Relaxed structures: Ta3WSe8

One point defect at a time was put into a sheet of Ta3WSe8: Se vacancy (site 3 of 4); Ta vacancy (site 1 of 3). The perfect cell has 36 atoms. Its lattice was held, and the atoms relaxed.

A sheet of Ta3WSe8, relaxed in r2SCAN:
36
Lattice="10.2964 0 0 0 11.897 0 0 0 16.4433" pbc="T T F"
Se 0 1.971 6.543
Se 3.432 1.971 6.543
Se 6.864 1.971 6.543
Se 1.716 4.821 6.578
Se 5.148 4.821 6.578
Se 8.58 4.821 6.578
Se 0 7.822 6.57
Se 3.432 7.822 6.57
Se 6.864 7.822 6.57
Se 1.716 10.842 6.614
Se 5.148 10.842 6.614
Se 8.58 10.842 6.614
Ta 0 0.085 8.232
Ta 3.432 0.085 8.232
Ta 6.864 0.085 8.232
W 1.716 2.864 8.232
W 5.148 2.864 8.232
W 8.58 2.864 8.232
Ta 0 5.796 8.232
Ta 3.432 5.796 8.232
Ta 6.864 5.796 8.232
Ta 1.716 8.803 8.232
Ta 5.148 8.803 8.232
Ta 8.58 8.803 8.232
Se 1.716 10.842 9.849
Se 5.148 10.842 9.849
Se 8.58 10.842 9.849
Se 0 1.971 9.92
Se 3.432 1.971 9.92
Se 6.864 1.971 9.92
Se 1.716 4.821 9.886
Se 5.148 4.821 9.886
Se 8.58 4.821 9.886
Se 0 7.822 9.893
Se 3.432 7.822 9.893
Se 6.864 7.822 9.893

A sheet of Ta3WSe8, relaxed in PBEsol:
36
Lattice="10.1331 0 0 0 11.7219 0 0 0 16.4433" pbc="T T F"
Se 0 1.947 6.529
Se 3.378 1.947 6.529
Se 6.755 1.947 6.529
Se 1.689 4.745 6.547
Se 5.067 4.745 6.547
Se 8.444 4.745 6.547
Se 0 7.689 6.574
Se 3.378 7.689 6.574
Se 6.755 7.689 6.574
Se 1.689 10.695 6.593
Se 5.067 10.695 6.593
Se 8.444 10.695 6.593
Ta 0 0.078 8.232
Ta 3.378 0.078 8.232
Ta 6.755 0.078 8.232
W 1.689 2.829 8.232
W 5.067 2.829 8.232
W 8.444 2.829 8.232
Ta 0 5.683 8.232
Ta 3.378 5.683 8.232
Ta 6.755 5.683 8.232
Ta 1.689 8.709 8.232
Ta 5.067 8.709 8.232
Ta 8.444 8.709 8.232
Se 0 1.947 9.934
Se 3.378 1.947 9.934
Se 6.755 1.947 9.934
Se 1.689 4.745 9.916
Se 5.067 4.745 9.916
Se 8.444 4.745 9.916
Se 0 7.689 9.89
Se 3.378 7.689 9.89
Se 6.755 7.689 9.89
Se 1.689 10.695 9.87
Se 5.067 10.695 9.87
Se 8.444 10.695 9.87

A neutral Ta vacancy (site 1 of 3) in a sheet of Ta3WSe8, 36-atom cell, relaxed in r2SCAN:
35
Lattice="10.2964 0 0 0 11.897 0 0 0 16.4433" pbc="T T F"
Se 5.148 4.78 6.535
Se 1.791 10.809 6.476
Se 8.506 10.809 6.476
Se 5.148 10.866 6.541
Se 3.389 1.926 6.613
Se 6.907 1.926 6.613
Se 1.707 4.87 6.551
Se 8.59 4.87 6.551
Se 3.451 7.78 6.618
Se 6.845 7.78 6.618
Se 0 7.886 6.642
Se 0 1.961 6.655
W 5.148 2.882 8.232
W 1.701 2.95 8.232
W 8.596 2.95 8.232
Ta 3.474 5.745 8.232
Ta 6.822 5.745 8.232
Ta 0 5.803 8.232
Ta 5.148 8.94 8.232
Ta 1.805 9.013 8.232
Ta 8.492 9.013 8.232
Ta 3.381 11.758 8.232
Ta 6.915 11.758 8.232
Se 0 1.961 9.809
Se 3.451 7.78 9.846
Se 6.845 7.78 9.846
Se 0 7.886 9.821
Se 3.389 1.926 9.85
Se 6.907 1.926 9.85
Se 5.148 4.78 9.928
Se 1.707 4.87 9.912
Se 8.59 4.87 9.912
Se 5.148 10.866 9.922
Se 1.791 10.809 9.988
Se 8.506 10.809 9.988

A neutral Ta vacancy (site 1 of 3) in a sheet of Ta3WSe8, 36-atom cell, relaxed in PBEsol:
35
Lattice="10.1331 0 0 0 11.7219 0 0 0 16.4433" pbc="T T F"
Se 5.067 4.718 6.527
Se 1.673 4.777 6.535
Se 8.46 4.777 6.535
Se 1.736 10.678 6.469
Se 5.067 10.714 6.535
Se 8.397 10.678 6.469
Se 3.344 1.902 6.591
Se 6.789 1.902 6.591
Se 3.384 7.678 6.613
Se 6.749 7.678 6.613
Se 0 7.764 6.629
Se 0 1.871 6.663
W 5.067 2.836 8.232
W 1.685 2.883 8.232
W 8.448 2.883 8.232
Ta 0 5.719 8.232
Ta 3.405 5.662 8.232
Ta 6.729 5.662 8.232
Ta 5.067 8.803 8.232
Ta 1.746 8.884 8.232
Ta 8.387 8.884 8.232
Ta 3.32 11.611 8.232
Ta 6.813 11.611 8.232
Se 0 1.871 9.8
Se 0 7.764 9.835
Se 3.344 1.902 9.873
Se 6.789 1.902 9.873
Se 5.067 4.718 9.936
Se 1.673 4.777 9.928
Se 8.46 4.777 9.928
Se 3.384 7.678 9.851
Se 6.749 7.678 9.851
Se 5.067 10.714 9.929
Se 1.736 10.678 9.995
Se 8.397 10.678 9.995
